Relaxed structures from a DFT study of interstitial H in amorphous In-Ga-Zn oxide (In:Ga:Zn = 10:1:1)

They can include metastable forms and reference structures, such as a clean host or a free molecule. Learned potentials proposed many of the starting structures, and made any amorphous part.

A periodic cell (Ga6HIn60O105Zn6, charge -1), relaxed in HSE06:
178
Lattice="13.2396 0 0 0 13.2396 0 0 0 13.2396" pbc="T T T"
In 11.831 10.697 0.007
In 6.212 9.693 0.436
Zn 9.101 12.153 0.411
O 0.973 3.415 0.481
In 8.431 3.56 0.456
O 4.969 7.855 0.464
O 9.395 1.687 0.592
In 0.823 7.928 0.56
In 2.115 11.41 0.621
O 7.038 11.726 0.617
O 11.429 12.614 0.655
O 5.965 1.001 0.882
O 7.992 5.822 0.907
O 3.439 2.788 1.043
In 6.002 6.037 1.045
O 2.501 6.721 1.114
O 1.588 0.358 1.151
In 11.103 5.565 1.245
In 9.457 8.553 1.311
O 3.896 12.212 1.308
O 6.444 3.729 1.367
O 2.244 9.433 1.467
O 0.236 11.096 1.55
O 12.026 1.76 1.748
In 3.201 4.809 1.66
O 7.513 8.775 1.732
In 12.96 13.096 2.088
O 9.617 4.012 2.182
In 0.149 3.295 2.35
In 3.772 8.169 2.341
O 5.094 10.002 2.309
In 7.093 13.21 2.318
O 9.081 12.58 2.437
In 3.036 1.339 2.455
O 10.682 9.741 2.493
In 9.917 1.872 2.586
O 10.212 6.926 2.617
O 0.001 7.841 2.555
O 4.77 5.88 2.736
O 12.204 4.835 2.968
Ga 4.333 11.584 3.027
Ga 6.414 3.027 3.088
O 7.789 1.789 3.244
O 1.788 4.743 3.172
In 0.99 9.751 3.186
In 8.713 5.546 3.303
Zn 6.573 9.04 3.41
O 1.378 2.111 3.569
O 4.802 2.304 3.557
In 9.509 10.933 3.653
In 11.513 8.239 3.769
O 3.382 13.184 3.847
O 2.841 10.734 3.949
O 5.858 12.453 3.865
In 0.896 6.502 3.982
O 7.625 7.112 4.087
O 2.263 8.093 4.054
O 0.209 12.816 4.09
O 4.952 8.178 4.19
O 6.946 4.386 4.274
O 10.838 1.511 4.354
O 7.792 10.101 4.492
In 5.689 6.241 4.68
O 12.817 9.777 4.664
In 4.987 0.875 5.037
In 1.872 3.622 5.024
O 9.548 4.715 5.059
O 12.27 6.716 5.097
In 12.813 1.24 5.174
In 11.582 4.707 5.15
In 2.025 12.316 5.213
O 10.23 8.899 5.301
O 10.451 11.763 5.279
In 3.501 9.243 5.38
O 13.035 3.275 5.465
In 9.813 0.424 5.751
O 1.542 5.543 5.783
In 8.393 8.105 5.816
In 8.028 3.614 5.982
O 7.846 13.108 5.965
O 4.509 5.157 6.084
In 7.028 11.267 6.056
O 3.079 2.56 6.262
O 5.163 10.349 6.285
In 11.493 10.296 6.267
O 6.198 2.22 6.402
O 3.805 13.171 6.445
O 6.522 7.193 6.463
O 0.949 0.294 6.625
O 2.433 10.735 6.656
O 11.595 0.69 6.938
O 9.109 2.094 6.933
In 2.977 6.197 7.048
Zn 11.812 7.252 6.988
O 3.738 8.055 7.108
O 7.722 9.646 7.221
In 4.727 3.445 7.266
O 11.313 5.181 7.324
O 12.632 9.044 7.503
O 9.687 7.461 7.589
In 5.692 8.774 7.669
In 7.356 0.89 7.777
In 2.543 1.089 7.815
O 7.829 4.69 7.786
In 4.203 11.592 7.77
H 0.097 6.573 7.901
Zn 1.23 9.901 7.873
Zn 6.48 6.046 8.002
O 6.323 12.275 8.1
Ga 12.915 13.194 8.1
O 10.552 10.732 8.355
In 10.628 2.001 8.512
In 13.053 4.91 8.549
In 9.61 5.506 8.496
O 0.155 11.447 8.719
O 12.649 2.914 8.794
O 2.124 5.539 8.85
In 9.043 9.149 8.758
O 3.605 2.562 8.881
O 5.167 4.853 8.873
O 6.983 7.769 9.052
O 8.945 0.534 9.204
O 4.912 10.103 9.23
O 3.578 12.963 9.199
O 0.99 0.722 9.273
O 6.53 1.979 9.4
O 2.135 9.199 9.417
In 12.113 9.715 9.534
O 11.682 0.435 9.551
O 9.813 3.57 9.601
In 10.204 12.184 9.996
O 12.953 7.886 10.11
In 6.385 11.339 10.053
In 4.629 1.189 10.244
In 6.539 3.9 10.245
In 3.171 4.222 10.198
In 1.7 7.34 10.209
O 8.352 10.745 10.163
Ga 13.195 1.965 10.356
O 10.333 8.808 10.423
O 9.994 6.053 10.51
O 12.456 5.155 10.611
In 0.663 12.246 10.676
In 6.176 7.528 10.89
O 4.205 7.601 10.929
In 8.009 1.08 11.038
O 1.494 3.022 11.017
Ga 10.814 4.23 11.02
In 3.421 9.736 10.983
O 12.002 11.23 11.092
O 6.244 13.131 11.117
O 4.748 3.239 11.213
O 6.989 5.644 11.228
O 11.788 2.666 11.549
O 2.272 5.683 11.511
In 11.629 7.318 11.552
Zn 9.006 9.599 11.637
O 2.124 11.29 11.793
O 9.549 13.124 11.843
O 0.23 0.693 11.865
O 7.406 2.834 11.957
O 5.167 10.604 11.976
O 2.175 8.262 12.142
O 7.564 8.361 12.145
O 3.811 0.894 12.18
In 0.535 4.631 12.151
In 8.698 6.317 12.173
Ga 3.491 6.889 12.626
O 10.066 4.563 12.725
In 1.914 1.71 12.759
O 12.52 8.864 12.837
In 11.233 1.159 12.858
In 5.244 12.635 12.975
O 10.237 7.275 13.137
In 5.228 2.706 13.172
O 4.435 5.243 13.169
O 12.753 6.118 13.227
O 9.727 10.314 13.234

A periodic cell (Ga6HIn60O105Zn6, charge -1), relaxed in r2SCAN:
178
Lattice="13.2396 0 0 0 13.2396 0 0 0 13.2396" pbc="T T T"
O 9.778 10.322 0.024
In 6.231 9.668 0.409
Zn 9.127 12.163 0.354
In 8.496 3.632 0.491
In 0.839 7.973 0.543
O 9.43 1.729 0.561
O 1.165 3.537 0.617
O 7.06 11.692 0.574
In 2.137 11.378 0.65
O 11.449 12.63 0.663
O 6 1.01 0.818
O 8.03 5.823 0.848
O 3.559 2.707 1.026
In 6.019 6.002 1.005
O 2.544 6.734 1.062
O 1.663 0.308 1.163
In 11.167 5.656 1.224
In 9.429 8.537 1.304
O 3.968 12.134 1.294
O 6.493 3.751 1.434
In 3.085 4.728 1.538
O 2.228 9.394 1.522
O 0.224 11.078 1.55
O 12.081 1.789 1.761
O 7.48 8.739 1.755
In 13.009 13.111 2.074
O 5.018 9.792 2.238
In 7.094 13.211 2.236
O 9.651 4.012 2.301
O 9.095 12.61 2.358
In 3.227 1.257 2.454
In 0.171 3.282 2.492
O 13.153 7.928 2.533
In 3.655 8.037 2.483
In 9.942 1.847 2.559
O 10.163 6.941 2.64
O 10.585 9.738 2.565
O 4.754 6.025 2.672
O 12.434 5.057 2.76
Ga 4.363 11.444 2.995
Ga 6.485 3.009 3.137
In 0.92 9.754 3.231
O 7.83 1.738 3.266
O 1.944 4.819 3.252
Zn 6.513 8.936 3.427
O 1.621 2.101 3.493
In 8.787 5.534 3.458
O 4.943 2.168 3.623
In 9.333 10.959 3.578
O 5.962 12.225 3.73
In 11.433 8.257 3.814
O 3.552 13.074 3.846
In 0.682 6.395 3.901
O 2.808 10.684 3.933
O 7.57 7.092 4.124
O 0.248 12.825 4.083
O 2.133 8.001 4.157
O 10.785 1.317 4.315
O 6.959 4.386 4.33
O 4.885 8.174 4.309
O 7.763 9.953 4.527
In 5.633 6.209 4.694
O 12.681 9.877 4.673
O 12.993 3.236 4.891
In 5.304 0.682 5.042
In 1.938 3.619 4.979
O 12.122 6.645 5.079
In 12.726 1.189 5.196
In 2.087 12.4 5.183
O 9.505 4.895 5.366
In 3.416 9.255 5.428
O 9.989 11.664 5.41
In 11.586 4.641 5.606
O 10.294 8.73 5.552
In 9.595 0.421 5.693
O 7.469 13.204 5.811
O 4.267 5.115 5.912
O 1.214 5.431 5.896
In 8.317 8.06 5.871
In 7.945 3.679 6.141
In 7.042 11.205 6.07
O 5.131 10.327 6.301
In 11.404 10.415 6.308
O 3.885 0.015 6.442
O 2.906 2.645 6.427
O 6.174 2.333 6.478
O 6.429 7.103 6.55
O 0.935 0.337 6.626
O 2.416 10.817 6.642
H 11.148 3.232 6.806
Zn 11.534 7.506 6.843
O 11.522 0.491 6.87
O 8.966 2.014 6.923
In 2.793 6.234 6.891
O 3.584 8.066 7.181
In 4.63 3.502 7.251
O 7.659 9.607 7.263
O 12.627 9.068 7.455
O 11.621 5.654 7.616
O 9.485 7.404 7.673
In 5.591 8.74 7.723
In 7.291 0.892 7.818
Zn 1.192 9.961 7.81
In 4.21 11.632 7.758
In 2.531 1.107 7.851
O 7.785 4.665 8.06
O 6.363 12.234 8.11
Ga 12.905 13.187 8.091
Zn 6.5 6.123 8.206
In 10.707 2.065 8.346
O 10.53 10.713 8.347
In 9.675 5.514 8.574
In 13.2 4.906 8.703
O 0.114 11.454 8.686
O 12.81 2.895 8.779
O 1.95 5.639 8.787
In 8.976 9.133 8.822
O 3.597 2.581 8.934
O 5.059 4.905 8.862
O 8.939 0.53 9.187
O 6.896 7.853 9.183
O 4.854 10.14 9.225
O 3.588 12.973 9.211
O 1.008 0.673 9.305
O 6.552 1.991 9.44
O 11.685 0.523 9.513
O 1.988 9.38 9.459
In 12.154 9.684 9.513
O 9.937 3.586 9.576
O 12.97 7.743 9.922
In 10.226 12.222 9.949
In 6.4 11.315 10.067
In 6.6 3.95 10.182
In 3.226 4.266 10.198
In 1.776 7.429 10.179
O 8.387 10.762 10.185
In 4.647 1.214 10.257
Ga 0.003 1.952 10.375
O 10.385 8.795 10.419
O 10.051 6.047 10.569
O 12.502 5.143 10.674
O 4.097 7.556 10.678
In 0.712 12.227 10.67
In 3.426 9.788 10.943
In 8.041 1.116 11.04
O 12.008 11.261 11.049
O 1.54 3.025 11.068
Ga 10.863 4.222 11.066
In 6.082 7.59 11.077
O 6.281 13.134 11.103
O 4.813 3.255 11.194
O 6.984 5.695 11.215
O 2.294 5.694 11.475
In 11.708 7.301 11.512
O 11.875 2.697 11.586
Zn 9.101 9.642 11.642
O 2.169 11.313 11.821
O 9.588 13.136 11.839
O 0.254 0.686 11.899
O 5.212 10.578 11.931
O 7.465 2.904 11.962
O 2.235 8.308 12.14
O 7.685 8.403 12.142
O 3.816 0.848 12.157
In 0.584 4.623 12.214
In 8.72 6.387 12.157
Ga 3.505 6.877 12.549
O 12.625 8.931 12.666
In 11.276 1.158 12.836
In 1.975 1.71 12.808
O 10.167 4.581 12.78
In 5.251 12.629 12.928
In 5.331 2.777 13.145
O 10.319 7.306 13.147
O 4.426 5.166 13.151
O 12.843 6.216 13.165
O 5.165 7.747 13.237
In 11.876 10.723 13.202

A periodic cell (Ga6HIn60O105Zn6, charge -1), relaxed in HSE06:
178
Lattice="13.2396 0 0 0 13.2396 0 0 0 13.2396" pbc="T T T"
O 5.175 7.745 0.001
O 9.785 10.309 0.025
Zn 9.074 12.121 0.34
In 6.2 9.66 0.416
In 8.493 3.643 0.486
O 9.434 1.754 0.592
O 1.177 3.534 0.6
In 0.844 7.978 0.551
In 2.12 11.367 0.632
O 7.024 11.671 0.561
O 11.492 12.646 0.646
O 6.004 0.991 0.785
O 8 5.795 0.762
O 3.57 2.724 1.046
In 6.017 6.012 1.014
O 2.557 6.742 1.067
O 1.679 0.327 1.165
In 11.168 5.665 1.21
In 9.411 8.525 1.307
O 3.956 12.079 1.252
O 6.496 3.74 1.443
O 2.216 9.394 1.525
In 3.112 4.746 1.556
O 0.233 11.094 1.557
O 7.462 8.713 1.738
O 12.083 1.795 1.782
In 13.03 13.127 2.063
O 5.008 9.783 2.247
In 7.086 13.217 2.22
O 9.619 4.026 2.308
O 9.057 12.563 2.332
In 3.205 1.297 2.475
In 0.179 3.291 2.46
O 13.156 7.923 2.543
In 3.649 8.044 2.495
In 9.941 1.893 2.58
O 10.158 6.922 2.633
O 10.535 9.705 2.591
O 12.451 5.055 2.714
O 4.774 6.032 2.682
Ga 4.343 11.45 2.971
O 7.831 1.726 3.249
Ga 6.502 3.011 3.151
O 1.951 4.827 3.25
In 0.918 9.75 3.229
Zn 6.517 8.943 3.425
O 1.606 2.138 3.491
In 8.818 5.525 3.509
O 4.961 2.157 3.629
In 9.325 10.963 3.585
O 5.937 12.25 3.697
In 11.429 8.242 3.809
O 3.526 13.078 3.813
In 0.69 6.399 3.893
O 2.805 10.688 3.935
O 2.137 8.015 4.144
O 0.259 12.857 4.072
O 7.594 7.076 4.154
O 10.765 1.302 4.317
O 4.889 8.169 4.31
O 6.976 4.375 4.356
O 7.758 9.969 4.535
In 5.649 6.219 4.71
O 12.668 9.865 4.656
O 12.98 3.235 4.919
In 5.305 0.665 5.023
In 1.903 3.629 4.984
O 12.125 6.625 5.067
In 12.712 1.189 5.191
In 2.087 12.404 5.175
O 9.532 4.844 5.372
In 3.424 9.262 5.418
O 10.019 11.662 5.396
In 11.599 4.639 5.643
O 10.296 8.701 5.556
In 9.606 0.407 5.712
O 7.482 13.184 5.818
O 4.304 5.133 5.948
O 1.245 5.459 5.867
In 8.314 8.065 5.891
In 7.044 11.2 6.091
In 7.959 3.666 6.165
O 5.136 10.332 6.305
In 11.394 10.388 6.294
O 3.883 0.024 6.411
O 2.885 2.685 6.441
O 6.179 2.328 6.494
O 0.94 0.337 6.618
O 6.433 7.121 6.558
O 2.423 10.824 6.633
H 11.148 3.234 6.84
Zn 11.546 7.501 6.84
O 11.535 0.499 6.862
O 8.969 1.991 6.937
In 2.806 6.228 6.898
O 3.59 8.061 7.149
In 4.634 3.496 7.248
O 7.67 9.611 7.265
O 12.618 9.082 7.46
O 11.642 5.658 7.634
O 9.481 7.407 7.694
In 5.576 8.746 7.72
In 4.214 11.65 7.739
In 7.287 0.89 7.824
In 2.524 1.121 7.838
Zn 1.206 9.975 7.826
O 7.818 4.681 8.041
O 6.362 12.239 8.105
Ga 12.908 13.187 8.088
Zn 6.518 6.122 8.212
O 10.523 10.72 8.348
In 10.72 2.072 8.358
In 9.691 5.525 8.595
In 13.199 4.89 8.731
O 0.118 11.454 8.701
O 12.82 2.891 8.795
O 1.933 5.647 8.78
In 8.979 9.147 8.82
O 3.595 2.584 8.933
O 5.069 4.882 8.866
O 8.91 0.523 9.212
O 6.861 7.875 9.174
O 4.845 10.165 9.208
O 3.596 13.006 9.166
O 1.001 0.673 9.294
O 6.537 1.986 9.446
O 2.024 9.339 9.442
O 11.665 0.505 9.49
In 12.132 9.697 9.505
O 9.977 3.607 9.571
O 12.967 7.781 9.966
In 10.212 12.232 9.952
In 6.391 11.31 10.056
In 6.576 3.931 10.2
In 3.231 4.254 10.195
In 1.762 7.426 10.192
O 8.371 10.758 10.184
In 4.633 1.214 10.256
Ga 0.019 1.956 10.388
O 10.379 8.802 10.412
O 10.091 6.049 10.584
O 12.531 5.121 10.694
O 4.109 7.577 10.707
In 0.695 12.235 10.671
In 3.426 9.777 10.935
In 8.009 1.098 11.047
O 11.996 11.263 11.045
O 1.545 3.037 11.076
Ga 10.889 4.215 11.081
O 7.027 5.704 11.117
In 6.09 7.579 11.069
O 6.257 13.119 11.092
O 4.805 3.248 11.217
O 2.322 5.696 11.456
In 11.707 7.332 11.538
O 11.849 2.65 11.575
Zn 9.09 9.634 11.641
O 2.14 11.291 11.806
O 0.289 0.689 11.884
O 5.2 10.564 11.92
O 9.558 13.134 11.853
O 7.469 2.892 11.961
O 3.806 0.843 12.146
In 8.726 6.388 12.127
O 2.224 8.295 12.141
O 7.688 8.378 12.124
In 0.625 4.654 12.224
Ga 3.515 6.889 12.553
O 12.612 8.942 12.716
In 1.982 1.711 12.803
O 10.19 4.57 12.793
In 11.234 1.165 12.856
In 5.234 12.617 12.914
In 5.333 2.769 13.165
O 4.432 5.179 13.166
O 12.852 6.232 13.155
O 10.305 7.304 13.152
In 11.869 10.74 13.195

A periodic cell (Ga6HIn60O105Zn6, charge -1), relaxed in r2SCAN:
178
Lattice="13.2396 0 0 0 13.2396 0 0 0 13.2396" pbc="T T T"
O 12.744 6.096 0.025
In 11.831 10.679 0.033
O 4.97 7.855 0.387
In 6.248 9.702 0.43
Zn 9.144 12.22 0.4
In 8.414 3.558 0.506
O 9.409 1.686 0.582
O 1.078 3.498 0.555
In 0.819 7.927 0.555
In 2.158 11.421 0.669
O 7.121 11.742 0.678
O 11.397 12.608 0.665
O 8.005 5.828 0.948
O 5.986 1.016 1.005
O 3.479 2.739 1.028
In 5.989 6.021 1.009
O 2.476 6.716 1.119
O 1.595 0.363 1.185
In 11.106 5.533 1.289
In 9.471 8.569 1.282
O 3.944 12.246 1.343
O 6.419 3.761 1.402
O 2.253 9.424 1.483
O 0.235 11.079 1.545
In 3.135 4.767 1.589
O 12.04 1.757 1.743
O 7.513 8.722 1.714
In 12.951 13.076 2.09
O 9.638 4 2.239
In 3.777 8.125 2.343
O 5.102 9.988 2.297
In 0.154 3.287 2.377
O 10.748 9.757 2.437
In 7.129 13.184 2.407
In 3.053 1.338 2.484
O 13.204 7.822 2.545
O 9.165 12.649 2.513
In 9.922 1.81 2.594
O 10.207 6.938 2.607
O 4.721 5.932 2.702
Ga 6.392 3.016 3.097
O 12.233 4.834 3.074
Ga 4.349 11.568 3.053
O 1.821 4.704 3.205
In 0.986 9.729 3.198
O 7.791 1.809 3.297
In 8.687 5.565 3.297
Zn 6.57 9.012 3.387
O 4.763 2.341 3.579
O 1.336 2.091 3.654
In 9.586 10.917 3.693
In 11.491 8.219 3.787
In 0.856 6.45 3.939
O 2.837 10.725 3.95
O 3.382 13.181 3.88
O 5.855 12.424 3.953
O 7.585 7.143 4.063
O 2.237 8.061 4.062
O 0.194 12.77 4.098
O 4.942 8.195 4.212
O 6.926 4.406 4.27
O 10.871 1.676 4.407
O 7.778 10.128 4.41
In 5.648 6.236 4.662
O 12.835 9.697 4.711
In 4.925 0.926 5.086
In 12.864 1.26 5.146
In 1.912 3.659 5.083
O 12.226 6.653 5.146
O 9.507 4.876 5.161
O 10.168 9.046 5.204
In 2.016 12.307 5.229
In 11.531 4.589 5.273
O 10.589 11.839 5.261
In 3.472 9.227 5.395
In 9.835 0.458 5.74
O 13.094 3.277 5.689
O 1.497 5.608 5.818
In 8.367 8.132 5.775
In 6.955 11.295 5.938
O 7.872 13.095 5.914
In 7.984 3.651 5.989
O 4.433 5.12 6.027
O 3.133 2.498 6.229
O 5.128 10.345 6.283
In 11.507 10.292 6.294
O 6.174 2.23 6.391
O 6.484 7.164 6.465
O 3.794 13.139 6.483
O 0.94 0.315 6.643
O 2.435 10.749 6.663
O 9.016 2.095 6.888
O 11.602 0.82 6.969
Zn 12.538 7.247 6.958
In 2.991 6.213 7.075
O 3.71 8.096 7.178
O 7.692 9.685 7.171
In 4.729 3.461 7.292
O 9.572 7.491 7.495
O 12.77 9.066 7.503
O 10.945 4.256 7.641
In 7.336 0.871 7.733
In 5.706 8.791 7.672
In 2.574 1.064 7.842
In 4.212 11.574 7.816
O 7.742 4.636 7.887
Zn 1.262 9.996 7.914
H 13.211 2.783 7.957
Zn 6.443 6.071 8.031
Ga 12.885 0 8.11
O 6.296 12.288 8.084
In 9.537 5.621 8.348
O 10.598 10.68 8.33
In 10.508 2.162 8.439
In 12.851 5.263 8.568
In 9.008 9.15 8.727
O 0.103 11.496 8.711
O 13.038 3.121 8.85
O 3.586 2.58 8.884
O 5.085 4.921 8.876
O 2.046 5.659 8.863
O 8.954 0.42 9.07
O 7.004 7.774 9.068
O 1.006 0.723 9.282
O 4.969 10.11 9.281
O 3.594 12.955 9.265
O 6.564 2.044 9.364
O 2.073 9.363 9.516
O 11.705 0.657 9.57
In 12.123 9.662 9.552
O 12.975 7.791 10.038
In 10.248 12.226 9.967
O 9.566 2.967 10.147
O 8.417 10.74 10.144
In 6.458 11.42 10.061
In 3.12 4.255 10.202
In 1.782 7.407 10.22
In 4.698 1.212 10.255
In 6.524 3.965 10.253
Ga 13.235 1.904 10.419
O 9.78 5.799 10.41
O 10.339 8.683 10.385
O 12.29 5.181 10.653
In 0.713 12.204 10.677
In 8.201 1.301 10.913
O 4.145 7.594 10.857
In 6.134 7.6 10.908
In 3.471 9.799 11.023
O 1.528 2.982 11.078
Ga 10.683 4.14 11.071
O 11.993 11.228 11.067
O 6.371 13.216 11.133
O 4.721 3.261 11.188
O 6.857 5.688 11.35
O 2.195 5.687 11.537
O 11.97 2.774 11.645
In 11.667 7.251 11.551
Zn 9.064 9.578 11.604
O 2.178 11.331 11.84
O 9.626 13.197 11.802
O 0.256 0.642 11.908
O 7.299 2.869 12.038
O 5.231 10.654 11.997
In 0.445 4.56 12.144
O 7.579 8.399 12.133
O 3.893 0.893 12.205
In 8.656 6.312 12.169
O 2.2 8.304 12.169
Ga 3.471 6.881 12.62
In 11.264 1.164 12.827
In 1.983 1.712 12.795
O 10.056 4.569 12.785
O 12.543 8.861 12.759
In 5.346 12.678 13.002
In 5.283 2.686 13.147
O 4.397 5.231 13.142
O 10.226 7.278 13.079
O 9.72 10.339 13.206

A periodic cell (Ga6HIn60O105Zn6, charge -1), relaxed in HSE06:
178
Lattice="13.2396 0 0 0 13.2396 0 0 0 13.2396" pbc="T T T"
O 12.755 6.115 0.012
O 4.981 7.866 0.447
In 6.242 9.704 0.433
Zn 9.132 12.18 0.382
O 1.031 3.453 0.497
In 8.391 3.546 0.512
O 9.414 1.692 0.573
In 0.831 7.941 0.564
In 2.14 11.428 0.635
O 7.101 11.741 0.64
O 11.43 12.617 0.626
O 7.991 5.83 0.949
O 5.934 0.992 1.005
In 5.988 6.025 1.032
O 3.461 2.791 1.07
O 1.611 0.391 1.194
In 11.079 5.542 1.222
O 2.495 6.745 1.156
In 9.484 8.561 1.283
O 3.928 12.196 1.295
O 6.41 3.753 1.418
O 2.25 9.454 1.479
O 0.241 11.104 1.534
In 3.181 4.813 1.648
O 12.031 1.743 1.747
O 7.544 8.782 1.718
In 12.964 13.09 2.072
In 0.175 3.254 2.32
O 9.58 3.977 2.255
In 3.793 8.188 2.334
O 5.118 10.008 2.301
In 7.125 13.179 2.359
In 3.045 1.39 2.513
O 10.713 9.739 2.469
O 9.141 12.608 2.472
In 9.907 1.803 2.579
O 10.229 6.913 2.598
O 0.005 7.849 2.554
O 4.756 5.906 2.738
O 12.189 4.773 2.906
Ga 4.34 11.589 3.019
Ga 6.405 3.018 3.113
O 1.781 4.739 3.193
In 0.998 9.775 3.191
O 7.781 1.779 3.267
In 8.694 5.56 3.301
Zn 6.593 9.041 3.392
O 1.346 2.134 3.649
O 4.787 2.34 3.62
In 9.57 10.923 3.684
In 11.514 8.223 3.766
In 0.968 6.538 3.935
O 5.864 12.427 3.894
O 3.403 13.199 3.852
O 2.283 8.142 4.05
O 2.842 10.765 3.952
O 7.613 7.125 4.078
O 0.213 12.817 4.083
O 4.962 8.207 4.192
O 6.971 4.391 4.29
O 10.832 1.58 4.381
O 7.807 10.117 4.456
In 5.677 6.261 4.675
O 12.826 9.726 4.677
In 11.572 4.644 4.945
In 5.019 0.864 5.046
In 1.835 3.697 5.087
O 12.309 6.649 5.067
In 12.82 1.26 5.152
O 9.575 4.851 5.162
O 10.202 8.952 5.235
In 2.038 12.362 5.224
O 10.521 11.781 5.304
In 3.52 9.282 5.383
O 13.004 3.316 5.577
In 9.823 0.427 5.77
O 1.567 5.669 5.792
In 8.38 8.116 5.8
O 7.847 13.1 5.926
In 8.023 3.641 5.982
In 7.02 11.272 6.003
O 4.525 5.169 6.089
O 3.018 2.634 6.323
In 11.503 10.238 6.284
O 5.161 10.384 6.29
O 6.152 2.211 6.405
O 6.493 7.213 6.461
O 3.798 13.221 6.462
O 0.936 0.349 6.629
O 2.459 10.798 6.659
O 8.996 2.071 6.901
Zn 12.582 7.179 6.943
O 11.593 0.8 6.956
In 3.04 6.233 7.082
O 3.733 8.123 7.131
O 7.712 9.671 7.204
In 4.72 3.457 7.288
O 9.537 7.455 7.537
O 12.79 9.034 7.478
In 7.303 0.884 7.75
In 5.701 8.812 7.682
In 2.545 1.124 7.842
O 7.766 4.66 7.8
In 4.224 11.635 7.79
H 13.111 2.795 7.923
Zn 1.287 10.002 7.903
Zn 6.436 6.055 7.99
O 10.898 4.114 8.055
O 6.31 12.292 8.095
Ga 12.878 13.235 8.093
O 10.597 10.649 8.335
In 9.516 5.6 8.391
In 10.374 2.084 8.549
In 12.752 5.187 8.573
In 9.018 9.127 8.745
O 0.093 11.486 8.693
O 0.099 3.145 8.792
O 3.613 2.58 8.906
O 5.141 4.882 8.888
O 2.165 5.721 8.881
O 8.925 0.396 9.087
O 6.963 7.767 9.064
O 3.595 12.998 9.226
O 0.992 0.69 9.278
O 4.956 10.148 9.26
O 6.56 2.032 9.408
O 11.687 0.654 9.545
O 2.102 9.328 9.496
In 12.124 9.648 9.522
In 10.233 12.204 9.971
O 12.985 7.822 10.076
O 8.406 10.719 10.149
In 6.453 11.406 10.06
In 3.105 4.251 10.19
In 1.778 7.397 10.224
In 4.675 1.218 10.268
O 9.467 2.893 10.286
In 6.476 3.936 10.318
Ga 0.018 1.921 10.394
O 9.739 5.764 10.444
O 10.346 8.669 10.388
O 12.27 5.179 10.68
In 0.696 12.209 10.657
O 4.171 7.63 10.917
In 6.147 7.561 10.904
In 8.151 1.27 10.965
In 3.47 9.791 11.009
O 11.988 11.22 11.037
O 1.525 2.991 11.078
Ga 10.649 4.118 11.069
O 6.337 13.191 11.132
O 4.677 3.266 11.229
O 6.861 5.666 11.361
O 2.203 5.687 11.541
O 11.941 2.739 11.59
In 11.687 7.267 11.572
Zn 9.058 9.551 11.609
O 2.149 11.313 11.812
O 9.604 13.169 11.798
O 0.268 0.643 11.882
O 5.219 10.636 11.993
O 7.233 2.832 12.096
In 0.456 4.585 12.129
O 7.576 8.368 12.133
O 3.87 0.899 12.211
In 8.648 6.3 12.182
O 2.191 8.292 12.174
Ga 3.472 6.894 12.639
In 11.243 1.164 12.805
In 1.966 1.712 12.787
O 10.046 4.548 12.806
O 12.534 8.867 12.805
In 5.319 12.664 12.988
O 10.222 7.268 13.077
In 5.252 2.675 13.18
O 4.396 5.267 13.175
O 9.747 10.318 13.2
In 11.842 10.701 13.228
